Relaxed point defects in MgSiO3 (Pbca)

Each is one defect in a periodic cell, named by the atoms that it adds and removes. Nearby atoms may have rearranged, and its site needn't be the most stable one. Unless it was free, the lattice is the bulk crystal's, which may come from another functional.

P in place of one O atom (Mg32O95PSi32, charge +2, atomic moments summing to 0.6 μB), loosely relaxed in r2SCAN:
160
Lattice="-5.1742 0 8.8111 5.1742 0 8.8111 0 18.238 0" pbc="T T T"
Mg 0.708 2.274 1.359
Si 0.178 14.409 1.376
O 0.547 17.297 1.679
O 0.874 5.544 1.947
O -0.903 14.747 2.534
O -0.52 8.094 2.763
O 1.569 1.14 2.986
O -0.155 3.346 2.997
Si -0.236 4.952 3.02
Si 1.07 8.604 3.007
O 1.008 10.251 2.98
Si 1.549 17.763 2.953
Mg -0.747 11.274 3.2
O 0.959 16.992 4.216
O 1.649 7.925 4.316
Mg -0.786 16.049 4.318
O 2.386 3.454 4.372
O -0.179 5.668 4.44
Mg -1.848 6.795 4.354
O 0.239 12.519 4.439
O -0.962 1.232 4.538
Mg 0.751 2.25 4.505
Mg 1.871 11.34 4.527
O -2.405 14.768 4.492
O -1.653 10.312 4.613
Mg 1.843 16.019 5.736
Si -1.565 0.522 5.827
Si -2.836 4.134 5.808
Si 2.338 4.154 5.797
O -2.737 5.747 5.83
O 2.432 5.773 5.82
Mg 0.718 6.818 5.782
O -0.996 7.943 5.827
Si -1 9.551 5.849
O 0.135 14.896 5.811
Mg -3.327 16.035 5.754
O -1.592 17.13 5.82
Si 0.192 13.288 5.85
O -3.15 1.025 6.067
O 2.006 0.996 6.079
O 0.578 10.06 6.097
O 0.874 3.579 6.345
O -3.548 12.737 6.371
O 1.587 12.711 6.575
O -1.712 3.571 6.87
O 3.453 3.601 6.875
O -0.97 12.711 6.873
O -0.574 0.991 7.097
O -1.952 10.04 7.132
O 3.147 10.035 7.077
Si -4.157 0.57 7.327
Si 2.85 13.395 7.322
O -4.162 17.186 7.314
Si 1.015 0.523 7.353
Si -0.243 4.138 7.415
O -0.138 5.754 7.408
Mg 3.28 6.824 7.431
O -3.565 7.887 7.363
O 1.562 7.971 7.44
Si -3.487 9.49 7.397
Si 1.548 9.581 7.372
Si -2.425 13.301 7.443
O -2.468 14.913 7.443
O 2.743 14.983 7.391
Mg -0.72 15.992 7.437
O 0.998 17.133 7.359
Mg -1.852 6.784 7.463
O 1.609 1.247 8.64
O -3.568 1.259 8.633
Mg 4.486 10.107 8.581
O 1.057 10.415 8.639
Mg -1.841 2.254 8.705
Mg 3.326 2.26 8.702
Mg -0.723 11.384 8.666
O -0.204 3.445 8.843
O -2.779 5.66 8.8
O 2.429 5.724 8.829
O -3.962 10.062 8.804
O -2.491 12.521 8.847
O 0.226 14.816 8.78
O -4.994 15.131 8.785
Mg -3.32 16.194 8.828
O 4.962 3.458 8.851
Mg -4.409 6.818 8.921
Mg 0.733 6.806 8.936
O 3.07 12.778 8.901
Mg 1.794 16.105 8.91
O -1.583 17.051 8.932
O 3.515 17.089 8.948
O -0.95 7.862 8.983
O 4.23 8.045 8.985
P 4.704 12.496 9.247
O -1.022 1.15 10.225
O 4.153 1.17 10.227
Mg 0.714 2.27 10.166
O -2.749 3.339 10.227
O 2.431 3.352 10.218
Si -2.83 4.945 10.22
Si 2.35 4.958 10.225
O -1.448 10.227 10.236
Mg -3.151 11.224 10.201
Mg 1.883 11.339 10.234
O 0.206 12.467 10.169
Si 0.25 14.091 10.195
Si -1.022 17.774 10.233
Si 4.128 17.795 10.237
Si -1.505 8.597 10.276
O 3.566 10.163 10.349
Si 3.581 8.523 10.394
O 0.564 17.282 10.489
O -3.089 8.142 10.58
O 2.015 8.082 10.591
O 0.873 5.527 10.755
O -3.499 14.612 10.771
O 1.704 14.64 10.792
O -0.907 14.62 11.238
O -1.713 5.532 11.283
O 3.465 5.546 11.295
O -2.038 17.266 11.483
O 3.144 17.29 11.507
O -0.539 8.139 11.565
O 1.567 1.148 11.784
Mg -1.879 2.274 11.842
O -0.158 3.338 11.798
Si -0.243 4.943 11.822
Mg -0.664 11.393 11.839
O -2.446 12.425 11.781
O 2.827 12.466 11.789
Si -2.355 14.05 11.822
Si 1.555 17.77 11.764
Mg 3.3 2.273 11.852
Si 1.031 8.608 11.856
O 1.05 10.239 11.855
Si 2.809 14.095 11.872
O 0.959 17.015 13.031
Mg -1.842 6.821 13.106
O 1.638 7.896 13.138
O 0.284 12.623 13.092
Mg -0.783 16.051 13.068
O 2.376 3.443 13.188
O -0.193 5.662 13.242
O -2.396 14.76 13.245
O -0.975 1.249 13.339
Mg 0.745 2.25 13.297
O -1.554 10.368 13.36
Mg 1.855 11.402 13.358
Si 0.227 13.359 14.509
Si -1.58 0.536 14.621
Mg 0.717 6.793 14.589
O -1.001 7.96 14.615
Si -1.008 9.569 14.617
O 0.144 14.962 14.585
O -1.603 17.147 14.583
O 0.529 10.059 15.107
O 0.864 3.598 15.176
O -1.024 12.785 15.392
O -0.582 1.006 15.891
Si -0.255 4.165 16.241
O -0.175 5.788 16.242
Mg -0.755 16.152 16.186

Ag in place of one Mg atom (AgMg31O96Si32, charge -1), relaxed in r2SCAN:
160
Lattice="-5.1742 0 8.8111 5.1742 0 8.8111 0 18.238 0" pbc="T T T"
Mg 0.701 2.257 1.378
O 0.169 12.451 1.408
Si 0.254 14.065 1.389
O 0.534 17.221 1.694
O 0.866 5.59 1.936
O -0.866 14.635 2.452
O -0.55 8.177 2.702
O 1.63 1.094 2.821
O -0.263 3.39 2.801
Si 1.561 17.742 2.937
Si -0.271 4.97 2.972
Si 1.038 8.637 2.975
O 1.028 10.261 3.001
Mg -0.701 11.383 3.044
O 0.984 17.013 4.238
O 2.495 3.649 4.348
Mg -1.844 6.858 4.288
O 1.613 7.894 4.258
Mg -0.751 16.026 4.296
O -1.236 0.983 4.387
O -0.208 5.666 4.412
O 0.215 12.561 4.379
O -2.369 14.786 4.432
Mg 1.846 11.369 4.516
O -1.61 10.359 4.558
Ag 0.588 2.22 4.726
Si -1.605 0.42 5.807
Si -2.795 4.164 5.782
Si 2.383 4.221 5.814
O -2.74 5.783 5.801
Mg 0.702 6.842 5.771
O -1.022 7.987 5.805
Si -1.031 9.606 5.836
Si 0.257 13.289 5.794
O 0.173 14.898 5.805
Mg -3.303 15.964 5.768
Mg 1.883 15.997 5.761
O 2.445 5.845 5.861
O -1.583 17.034 5.867
O -3.168 0.93 6.127
O 0.554 10.086 6.11
O 2.127 0.916 6.231
O -3.455 12.699 6.354
O 1.718 12.703 6.353
O 1.011 3.7 6.556
O -1.659 3.612 6.839
O 3.52 3.602 6.837
O -0.867 12.708 6.856
O -0.558 0.943 7.023
O -2.032 10.081 7.102
O 3.144 10.089 7.104
Si -4.13 0.469 7.406
Si 1.026 0.483 7.384
O -0.185 5.822 7.43
O -3.612 7.99 7.4
O 1.564 7.999 7.411
Si -3.619 9.609 7.374
Si 1.556 9.615 7.376
Si -2.333 13.275 7.418
Si 2.841 13.284 7.414
O -2.429 14.881 7.416
O 2.749 14.892 7.398
O -4.148 17.08 7.418
O 1.002 17.091 7.41
Si -0.228 4.204 7.469
Mg -1.888 6.865 7.451
Mg 3.299 6.859 7.457
Mg -0.715 15.97 7.457
O -3.541 1.222 8.672
O 1.552 1.238 8.686
Mg -1.856 2.261 8.731
Mg 3.308 2.257 8.677
O -4.198 10.358 8.655
O 0.979 10.368 8.654
Mg -0.739 11.366 8.705
Mg 4.434 11.368 8.701
O 4.987 3.426 8.815
O -2.799 5.693 8.782
O 2.371 5.709 8.797
O -2.372 12.546 8.833
O 2.803 12.56 8.833
O -4.963 14.77 8.776
O 0.212 14.779 8.783
O -0.261 3.483 8.888
Mg -4.435 6.864 8.919
Mg 0.737 6.887 8.924
Mg -3.339 15.991 8.927
Mg 1.833 16.003 8.918
O 3.558 16.984 8.935
O -0.974 7.915 8.961
O 4.209 7.901 8.963
O -1.623 16.993 8.967
O -1.027 1.127 10.217
O 4.133 1.111 10.173
Mg 0.677 2.274 10.186
O -2.766 3.369 10.221
O 2.399 3.362 10.196
Si -2.848 4.976 10.207
Si 2.321 4.973 10.208
Si 3.626 8.639 10.246
O -1.558 10.268 10.227
O 3.615 10.263 10.218
Mg -3.29 11.38 10.176
Mg 1.887 11.385 10.173
O 0.17 12.453 10.219
Si 0.257 14.066 10.205
Si -1.04 17.748 10.246
Si 4.132 17.732 10.221
Si -1.549 8.644 10.251
O -3.135 8.181 10.52
O 2.036 8.177 10.515
O 0.544 17.252 10.508
O 0.855 5.545 10.762
O -3.453 14.631 10.754
O 1.72 14.634 10.759
O -1.713 5.569 11.249
O 3.43 5.593 11.267
O -0.865 14.63 11.269
O -0.546 8.177 11.512
O -2.019 17.224 11.513
O 3.111 17.232 11.458
O 1.522 1.134 11.77
Mg 3.29 2.25 11.814
O -0.172 3.348 11.814
Si -0.27 4.957 11.823
Si 1.041 8.639 11.785
O 1.031 10.263 11.81
O -2.42 12.456 11.812
O 2.758 12.457 11.81
Si -2.332 14.07 11.825
Si 2.845 14.071 11.823
Si 1.548 17.753 11.764
Mg -1.945 2.292 11.914
Mg -0.703 11.383 11.854
Mg -1.855 6.855 13.123
O 1.624 7.899 13.067
Mg -0.746 16.007 13.086
O 0.984 16.998 13.053
O 2.398 3.437 13.178
O -0.207 5.696 13.234
O 0.216 12.555 13.189
O -2.376 14.788 13.243
Mg 0.752 2.243 13.317
Mg 1.849 11.368 13.324
O -0.969 1.234 13.391
O -1.612 10.36 13.371
Mg 0.71 6.847 14.574
O -1.011 7.994 14.624
Si -1.03 9.611 14.649
Si 0.256 13.279 14.606
O 0.167 14.887 14.613
O -1.527 17.079 14.62
Si -1.516 0.469 14.676
O 0.557 10.09 14.921
O 0.921 3.6 15.165
O -0.87 12.705 15.667
O -0.526 0.941 15.939
Si -0.211 4.163 16.222
O -0.146 5.783 16.215
Mg -0.705 15.967 16.252

Ag in place of one Mg atom (AgMg31O96Si32, atomic moments summing to 0.9 μB), relaxed in r2SCAN:
160
Lattice="-5.1742 0 8.8111 5.1742 0 8.8111 0 18.238 0" pbc="T T T"
Mg 0.702 2.247 1.346
O 0.168 12.456 1.401
Si 0.256 14.068 1.383
O 0.537 17.236 1.689
O 0.862 5.567 1.931
O -0.865 14.643 2.446
O -0.556 8.166 2.701
O -0.245 3.376 2.85
O 1.609 1.099 2.853
Si 1.561 17.727 2.933
Si -0.277 4.982 2.971
Si 1.033 8.637 2.968
O 1.025 10.259 2.993
Mg -0.703 11.384 3.038
O 1.612 7.887 4.248
O 0.979 17.02 4.239
Mg -1.843 6.879 4.291
Mg -0.735 15.988 4.286
O 2.359 3.503 4.406
O -0.211 5.655 4.416
O 0.215 12.564 4.37
O -2.369 14.79 4.422
O -1.099 1.128 4.468
Mg 1.847 11.369 4.506
Ag 0.643 2.264 4.625
O -1.612 10.357 4.551
Si -1.574 0.445 5.835
Si -2.803 4.17 5.785
O -2.739 5.784 5.8
O 2.439 5.814 5.822
Mg 0.704 6.86 5.761
O -1.021 7.989 5.804
Si -1.03 9.612 5.832
Si 0.259 13.283 5.789
O 0.175 14.896 5.802
Mg -3.295 15.961 5.757
Mg 1.888 15.981 5.757
O -1.564 17.066 5.823
Si 2.358 4.207 5.859
O -3.143 0.941 6.11
O 0.557 10.086 6.101
O 2.101 0.933 6.191
O -3.451 12.703 6.345
O 1.723 12.705 6.345
O 0.975 3.656 6.551
O -1.666 3.604 6.84
O 3.523 3.593 6.827
O -0.864 12.708 6.852
O -0.533 0.96 7.041
O -2.029 10.083 7.099
O 3.146 10.088 7.101
Si -4.127 0.47 7.384
Si 1.043 0.476 7.389
O -0.177 5.818 7.421
Mg -1.884 6.876 7.447
O -3.609 7.99 7.395
O 1.569 7.995 7.394
Si -3.618 9.613 7.369
Si 1.558 9.616 7.368
Si -2.329 13.276 7.409
Si 2.844 13.28 7.408
O -2.42 14.887 7.398
O 2.754 14.892 7.392
Mg -0.704 15.961 7.446
O -4.14 17.085 7.4
O 1.016 17.091 7.407
Si -0.25 4.208 7.481
Mg 3.305 6.871 7.451
O 0.976 10.359 8.649
O -3.542 1.228 8.652
O 1.578 1.24 8.681
Mg 3.32 2.249 8.684
Mg -1.859 2.263 8.726
O -4.198 10.356 8.651
Mg -0.739 11.366 8.7
Mg 4.434 11.367 8.698
O 4.973 3.434 8.823
O -2.791 5.681 8.78
O 2.364 5.693 8.775
O -2.372 12.556 8.828
O 2.802 12.561 8.828
O -4.96 14.781 8.772
O 0.212 14.783 8.779
O -0.268 3.485 8.898
Mg -4.424 6.882 8.916
Mg 0.746 6.909 8.917
Mg -3.325 15.977 8.91
Mg 1.844 15.98 8.912
O -1.615 17.003 8.949
O 3.554 16.992 8.941
O -0.976 7.907 8.96
O 4.207 7.891 8.963
O -1.025 1.13 10.214
O 4.14 1.121 10.191
Mg 0.683 2.27 10.18
O -2.773 3.355 10.232
O 2.399 3.358 10.196
Si -2.848 4.967 10.202
Si 2.317 4.971 10.193
Si -1.554 8.644 10.245
Si 3.621 8.636 10.242
O -1.561 10.265 10.221
O 3.613 10.258 10.215
Mg -3.291 11.383 10.168
Mg 1.885 11.383 10.166
O 0.169 12.455 10.213
Si 0.257 14.067 10.199
Si -1.035 17.744 10.235
Si 4.132 17.736 10.225
O -3.141 8.17 10.512
O 2.03 8.166 10.506
O 0.55 17.268 10.505
O -3.451 14.64 10.746
O 0.853 5.537 10.757
O 1.722 14.642 10.751
O -1.731 5.538 11.275
O 3.431 5.575 11.253
O -0.864 14.637 11.265
O -0.555 8.166 11.51
O -2.022 17.238 11.5
O 3.128 17.268 11.488
O 1.542 1.137 11.793
Mg 3.262 2.265 11.798
O -0.187 3.347 11.829
Si -0.264 4.961 11.823
Si 1.035 8.637 11.778
O 1.027 10.258 11.802
Mg -0.704 11.383 11.849
O -2.42 12.458 11.804
O 2.756 12.458 11.802
Si -2.332 14.07 11.815
Si 2.845 14.071 11.814
Si 1.547 17.75 11.769
Mg -1.906 2.252 11.864
Mg -1.837 6.891 13.105
O 1.616 7.89 13.058
Mg -0.739 15.986 13.09
O 0.977 17.002 13.054
O 2.396 3.438 13.181
O -0.214 5.685 13.241
O 0.215 12.558 13.183
O -2.379 14.794 13.232
Mg 0.747 2.249 13.329
Mg 1.848 11.368 13.316
O -0.978 1.239 13.376
O -1.612 10.355 13.364
Mg 0.713 6.857 14.573
O -1.015 7.991 14.624
Si -1.029 9.613 14.646
Si 0.257 13.277 14.602
O 0.169 14.888 14.611
O -1.538 17.084 14.615
Si -1.523 0.469 14.66
O 0.559 10.087 14.914
O 0.917 3.595 15.171
O -0.866 12.705 15.665
O -0.527 0.947 15.919
Si -0.209 4.169 16.226
O -0.148 5.784 16.215
Mg -0.701 15.964 16.249

Ag in place of one Mg atom (AgMg31O96Si32, charge +1), loosely relaxed in r2SCAN:
160
Lattice="-5.1742 0 8.8111 5.1742 0 8.8111 0 18.238 0" pbc="T T T"
Mg 0.697 2.247 1.325
O 0.168 12.461 1.406
Si 0.257 14.072 1.389
O 0.534 17.266 1.702
O 0.857 5.546 1.934
O -0.863 14.653 2.454
O -0.562 8.153 2.708
O 1.574 1.118 2.919
O -0.225 3.365 2.906
Si -0.279 4.998 2.983
Si 1.028 8.635 2.968
O 1.022 10.254 2.993
Mg -0.705 11.384 3.041
Si 1.547 17.718 2.953
O 1.61 7.878 4.243
Mg -1.846 6.901 4.301
Mg -0.721 15.95 4.29
O 0.97 17.027 4.261
O 2.273 3.428 4.432
O -0.215 5.652 4.43
O 0.214 12.564 4.373
O -2.37 14.794 4.423
O -1.011 1.192 4.502
Mg 1.848 11.368 4.505
Ag 0.663 2.274 4.629
O -1.615 10.352 4.552
Si -2.821 4.174 5.792
O -2.744 5.783 5.805
O 2.425 5.792 5.799
Mg 0.702 6.885 5.76
O -1.023 7.99 5.811
Si -1.032 9.617 5.836
Si 0.263 13.276 5.796
O 0.179 14.892 5.811
Mg -3.286 15.951 5.76
Mg 1.896 15.965 5.767
O -1.545 17.086 5.801
Si -1.545 0.453 5.864
Si 2.331 4.205 5.893
O -3.109 0.955 6.113
O 0.557 10.083 6.102
O 2.097 0.949 6.179
O -3.445 12.7 6.346
O 1.729 12.703 6.345
O 0.924 3.619 6.512
O 3.507 3.584 6.822
O -1.693 3.596 6.855
O -0.857 12.702 6.861
O -0.508 0.977 7.05
O -2.031 10.081 7.105
O 3.146 10.085 7.106
Si -4.115 0.468 7.379
Si 1.062 0.468 7.398
O -0.173 5.81 7.413
Mg -1.884 6.886 7.449
O -3.611 7.988 7.397
O 1.569 7.991 7.389
Si -3.619 9.614 7.373
Si 1.557 9.618 7.369
Si -2.325 13.272 7.41
Si 2.848 13.275 7.413
O -2.41 14.888 7.393
O 2.761 14.89 7.396
Mg -0.69 15.945 7.45
O -4.128 17.09 7.396
O 1.027 17.091 7.413
Si -0.283 4.21 7.484
Mg 3.307 6.888 7.457
O -3.543 1.232 8.653
O 1.591 1.239 8.686
Mg 3.321 2.239 8.694
Mg -1.861 2.263 8.721
O 0.973 10.35 8.655
O -4.201 10.352 8.657
Mg -0.739 11.368 8.707
Mg 4.434 11.368 8.706
O 4.954 3.438 8.829
O -2.79 5.665 8.78
O 2.356 5.675 8.762
O -2.373 12.562 8.833
O 2.799 12.561 8.835
O -4.959 14.795 8.782
O 0.214 14.787 8.787
O -0.261 3.48 8.895
Mg -4.417 6.899 8.92
Mg 0.751 6.925 8.92
Mg -3.31 15.959 8.905
Mg 1.859 15.956 8.916
O -1.609 17.013 8.938
O 3.553 17.01 8.946
O -0.979 7.894 8.965
O 4.202 7.88 8.974
O -1.033 1.136 10.213
O 4.141 1.136 10.21
Mg 0.686 2.264 10.181
O -2.779 3.343 10.245
O 2.399 3.352 10.2
Si -2.85 4.96 10.204
Si 2.312 4.967 10.187
Si -1.561 8.64 10.245
Si 3.616 8.633 10.249
O -1.566 10.259 10.223
O 3.611 10.253 10.221
Mg -3.293 11.385 10.169
Mg 1.883 11.381 10.169
O 0.168 12.457 10.221
Si 0.257 14.067 10.206
Si -1.037 17.746 10.229
Si 4.125 17.746 10.234
O -3.149 8.158 10.51
O 2.024 8.155 10.508
O 0.544 17.283 10.519
O 0.851 5.528 10.757
O -3.451 14.653 10.753
O 1.723 14.651 10.756
O 3.433 5.553 11.249
O -1.743 5.52 11.29
O -0.863 14.649 11.269
O -0.564 8.155 11.514
O -2.041 17.272 11.491
O 3.129 17.293 11.505
O 1.547 1.143 11.816
Mg -1.88 2.224 11.829
Mg 3.239 2.28 11.788
O -0.199 3.347 11.838
Si -0.265 4.965 11.828
Si 1.027 8.634 11.779
O 1.021 10.253 11.802
O -2.42 12.461 11.805
O 2.755 12.459 11.803
Si -2.331 14.072 11.817
Si 2.845 14.069 11.816
Si 1.54 17.751 11.783
Mg -0.706 11.382 11.854
Mg -1.824 6.922 13.092
O 1.607 7.882 13.057
Mg -0.723 15.958 13.107
O 0.974 17.012 13.073
O 2.398 3.429 13.194
O -0.219 5.679 13.25
O 0.212 12.559 13.188
O -2.378 14.802 13.232
Mg 0.737 2.257 13.337
Mg 1.846 11.367 13.315
O -0.991 1.252 13.369
O -1.615 10.347 13.365
Mg 0.71 6.869 14.578
O -1.022 7.988 14.631
Si 0.261 13.272 14.61
O 0.174 14.886 14.623
O -1.539 17.09 14.615
Si -1.517 0.468 14.654
Si -1.03 9.615 14.65
O 0.558 10.082 14.916
O 0.898 3.59 15.17
O -0.859 12.701 15.676
O -0.512 0.954 15.903
Si -0.219 4.176 16.229
O -0.158 5.784 16.219
Mg -0.695 15.959 16.256

Sn in place of one Si atom (Mg32O96Si31Sn), loosely relaxed in r2SCAN:
160
Lattice="-5.1742 0 8.8111 5.1742 0 8.8111 0 18.238 0" pbc="T T T"
Mg 0.733 2.266 1.362
O 0.163 12.458 1.399
Si 0.249 14.071 1.387
O 0.548 17.272 1.692
O 0.882 5.538 1.966
O -0.876 14.642 2.45
O -0.552 8.161 2.709
O 1.574 1.135 2.969
O -0.149 3.353 3.006
Si -0.238 4.967 3.034
Si 1.038 8.627 2.975
O 1.027 10.249 2.99
Mg -0.709 11.369 3.037
Si 1.544 17.748 2.961
O 0.961 17.005 4.245
Mg -1.829 6.885 4.304
O 1.617 7.885 4.259
Mg -0.763 16.001 4.292
O 2.398 3.466 4.38
O 0.208 12.53 4.367
O -2.391 14.79 4.422
Mg 0.777 2.244 4.485
O -0.195 5.674 4.459
Mg 1.843 11.354 4.506
O -0.968 1.247 4.6
O -1.617 10.346 4.559
Mg 1.871 15.928 5.746
Si -1.692 0.506 5.816
Si -2.828 4.195 5.797
Si 2.346 4.164 5.811
O -2.748 5.806 5.81
O 2.422 5.778 5.832
Mg 0.715 6.862 5.782
O -1.015 7.985 5.824
Si -1.031 9.607 5.841
Si 0.242 13.255 5.781
O 0.137 14.862 5.77
Mg -3.313 15.968 5.753
O -1.606 17.12 5.798
O 2.099 1.074 5.898
O -3.29 0.953 6.009
O 0.558 10.078 6.11
O -3.46 12.693 6.347
O 1.713 12.689 6.34
O 0.885 3.571 6.381
O -1.716 3.64 6.87
O 3.474 3.613 6.885
O -0.878 12.69 6.852
O -2.029 10.081 7.108
O 3.143 10.079 7.109
O -0.942 1.033 7.201
Si -4.196 0.495 7.351
Sn 0.959 0.528 7.422
Si -0.247 4.175 7.43
O -0.146 5.785 7.42
O -3.602 7.988 7.406
O 1.569 7.985 7.405
Si -3.616 9.608 7.38
Si 1.555 9.607 7.379
Si 2.844 13.247 7.403
Si -2.341 13.266 7.413
O -2.446 14.879 7.397
O 2.779 14.856 7.389
Mg -0.728 15.894 7.45
O 1.007 16.854 7.37
O -4.169 17.108 7.393
Mg -1.873 6.859 7.454
Mg 3.301 6.865 7.458
O -3.593 1.251 8.615
Mg -1.863 2.244 8.691
O 0.969 10.347 8.66
O -4.201 10.351 8.66
Mg -0.747 11.356 8.708
Mg 4.432 11.357 8.705
Mg 3.399 2.339 8.768
O -0.201 3.429 8.837
O 5.016 3.49 8.846
O -2.792 5.682 8.793
O 2.394 5.702 8.814
O 2.793 12.538 8.827
O -2.377 12.551 8.834
O 0.195 14.714 8.778
O -4.973 14.8 8.783
O 1.769 1.337 8.909
Mg -4.419 6.883 8.925
Mg 0.753 6.884 8.926
Mg 1.864 15.884 8.917
Mg -3.344 15.999 8.911
O -0.967 7.884 8.968
O 4.213 7.892 8.971
O -1.605 16.979 8.967
O 3.537 17.01 8.955
O -1.018 1.134 10.209
O 4.196 1.15 10.239
Mg 0.717 2.331 10.249
O -2.735 3.346 10.221
Si -2.834 4.96 10.211
Si 2.354 5.005 10.244
Si -1.552 8.627 10.249
O -1.568 10.248 10.223
O 3.614 10.252 10.225
Mg -3.295 11.377 10.173
Mg 1.88 11.367 10.175
O 0.161 12.426 10.239
Si 0.244 14.036 10.212
Si -1.04 17.747 10.246
Si 4.134 17.764 10.23
O 2.461 3.402 10.287
Si 3.626 8.631 10.251
O -3.14 8.152 10.52
O 2.036 8.162 10.518
O 0.554 17.29 10.502
O 1.715 14.626 10.745
O 0.876 5.56 10.781
O -3.459 14.639 10.755
O -1.711 5.539 11.273
O 3.478 5.581 11.302
O -0.871 14.632 11.267
O -0.551 8.159 11.515
O -2.042 17.272 11.506
O 3.141 17.289 11.501
O 1.587 1.145 11.83
O -0.152 3.365 11.827
Si -0.249 4.977 11.839
Si 1.037 8.63 11.786
O 1.026 10.251 11.809
O -2.425 12.448 11.803
O 2.753 12.452 11.807
Si -2.339 14.06 11.816
Si 2.838 14.064 11.819
Si 1.551 17.762 11.771
Mg -1.861 2.267 11.854
Mg 3.314 2.271 11.867
Mg -0.708 11.368 11.857
O 0.966 16.982 13.033
Mg -1.847 6.872 13.126
O 1.623 7.89 13.066
Mg -0.748 15.978 13.097
O 2.401 3.462 13.197
O 0.21 12.556 13.182
O -2.378 14.778 13.235
O -0.894 1.209 13.296
Mg 0.778 2.254 13.34
O -0.212 5.693 13.258
Mg 1.844 11.362 13.321
O -1.615 10.349 13.372
Si -1.526 0.498 14.569
Mg 0.713 6.876 14.583
O -1.024 7.987 14.633
Si 0.25 13.271 14.603
O 0.155 14.884 14.62
O -1.576 17.109 14.601
Si -1.032 9.608 14.654
O 0.557 10.075 14.923
O 0.88 3.619 15.158
O -0.865 12.676 15.663
O -0.598 0.969 15.888
Si -0.229 4.194 16.229
O -0.153 5.804 16.216
Mg -0.718 15.976 16.25

Sn in place of one Si atom (Mg32O96Si31Sn, charge +2), loosely relaxed in r2SCAN:
160
Lattice="-5.1742 0 8.8111 5.1742 0 8.8111 0 18.238 0" pbc="T T T"
Mg 0.746 2.273 1.364
O 0.146 12.441 1.415
Si 0.235 14.049 1.392
O 0.611 17.232 1.748
O 0.886 5.503 1.954
O -0.866 14.646 2.471
O -0.574 8.139 2.693
O 1.62 1.117 2.937
O -0.151 3.321 2.967
Si -0.255 4.943 2.999
Si 1.018 8.628 2.952
O 1.003 10.248 2.991
Mg -0.719 11.381 3.047
Si 1.603 17.726 2.995
O 1.611 7.867 4.22
Mg 0.799 2.233 4.34
O 2.401 3.472 4.301
Mg -1.837 6.914 4.287
Mg -0.746 15.988 4.303
O 0.994 17.026 4.296
O -0.235 5.645 4.433
O 0.201 12.607 4.384
Mg 1.831 11.377 4.498
O -2.359 14.775 4.454
O -1.625 10.349 4.554
O -0.936 1.262 4.69
Mg 1.957 15.854 5.642
Si 2.399 4.176 5.721
Mg 0.72 6.896 5.734
Si -1.741 0.466 5.829
Si -2.859 4.204 5.776
O -2.749 5.804 5.798
O 2.406 5.772 5.785
O -1.014 7.983 5.819
Si -1.037 9.614 5.836
Si 0.231 13.31 5.812
Mg -3.317 15.913 5.783
O -1.591 17.091 5.83
O 2.069 1.165 5.874
O 0.175 14.951 5.864
O -3.342 0.918 6.002
O 0.552 10.088 6.097
O 0.872 3.516 6.283
O -3.502 12.691 6.343
O 1.688 12.753 6.378
O 3.459 3.581 6.834
O -1.74 3.635 6.874
O -0.903 12.746 6.858
O -2.037 10.082 7.104
O 3.14 10.084 7.101
O -1.114 0.967 7.272
Sn 0.757 1.488 7.287
Si -0.273 4.175 7.341
Si -4.236 0.454 7.354
Mg -1.878 6.891 7.449
Mg 3.298 6.878 7.431
O -3.611 7.99 7.386
O 1.561 7.983 7.381
Si -3.632 9.616 7.362
Si 1.552 9.614 7.364
Si -2.391 13.249 7.415
Si 2.813 13.325 7.432
O -2.494 14.867 7.424
O 2.708 14.96 7.4
O -4.18 17.081 7.406
O -0.139 5.743 7.456
Mg -0.834 15.881 7.482
O 1.344 17.894 8.118
O -3.664 1.22 8.627
O 0.005 3.079 8.563
O -4.228 10.349 8.641
O 0.969 10.35 8.648
Mg 3.56 2.135 8.737
Mg -1.956 2.162 8.711
O 2.384 5.634 8.732
Mg -0.757 11.352 8.694
Mg 4.406 11.37 8.696
O 5.005 3.457 8.82
O -2.794 5.672 8.767
O -2.403 12.533 8.831
O -4.998 14.765 8.783
O 0.283 14.902 8.777
O 1.846 0.91 8.892
Mg -4.425 6.905 8.905
Mg 0.794 6.924 8.946
O 2.788 12.613 8.854
O -0.963 7.869 8.964
O 4.187 7.871 8.959
Mg -3.375 15.967 8.956
O -1.613 16.952 9.002
O 3.657 16.974 9.031
Mg 1.943 16.01 9.069
O 2.421 3.251 10.114
Si 2.35 4.891 10.135
O -0.979 1.103 10.201
O -2.688 3.338 10.169
Si -2.83 4.963 10.19
Si -1.562 8.625 10.233
Si 3.604 8.628 10.233
O -1.569 10.244 10.209
O 3.59 10.248 10.211
Mg -3.317 11.354 10.162
Mg 1.871 11.388 10.16
O 0.167 12.49 10.159
Si 0.279 14.096 10.17
O 4.23 1.108 10.309
Si -1.005 17.705 10.266
Si 4.208 17.716 10.313
Mg 0.723 2.206 10.373
O 2.01 8.137 10.492
O -3.157 8.152 10.49
O 0.57 17.258 10.6
O 0.87 5.439 10.69
O -3.463 14.636 10.733
O 1.73 14.663 10.779
O 3.455 5.448 11.218
O -1.696 5.518 11.244
O -0.872 14.656 11.203
O -0.569 8.144 11.508
O -1.989 17.265 11.553
O 3.179 17.273 11.572
Mg -1.833 2.236 11.844
O -0.148 3.328 11.811
Si -0.238 4.951 11.809
Si 1.02 8.635 11.765
O 1.009 10.255 11.782
Mg -0.72 11.37 11.833
O -2.428 12.437 11.768
O 2.738 12.452 11.81
Si -2.318 14.041 11.757
Si 2.848 14.058 11.841
Si 1.579 17.725 11.844
O 1.613 1.117 11.866
Mg 3.323 2.246 11.888
O 1.611 7.889 13.042
Mg -1.819 6.915 13.068
Mg -0.717 15.964 13.075
O 0.995 16.983 13.117
O 2.396 3.441 13.191
O -0.193 5.671 13.224
O 0.184 12.565 13.167
O -2.332 14.745 13.186
O -0.91 1.204 13.33
Mg 1.82 11.354 13.315
Mg 0.768 2.238 13.383
O -1.632 10.354 13.358
Si -1.576 0.495 14.591
Mg 0.709 6.892 14.565
O -1.032 7.987 14.611
Si -1.043 9.615 14.638
Si 0.212 13.273 14.591
O 0.132 14.891 14.614
O -1.634 17.115 14.605
O 0.55 10.08 14.897
O 0.865 3.603 15.145
O -0.915 12.735 15.662
O -0.655 0.945 15.931
Si -0.249 4.188 16.215
O -0.168 5.791 16.194
Mg -0.712 15.955 16.264
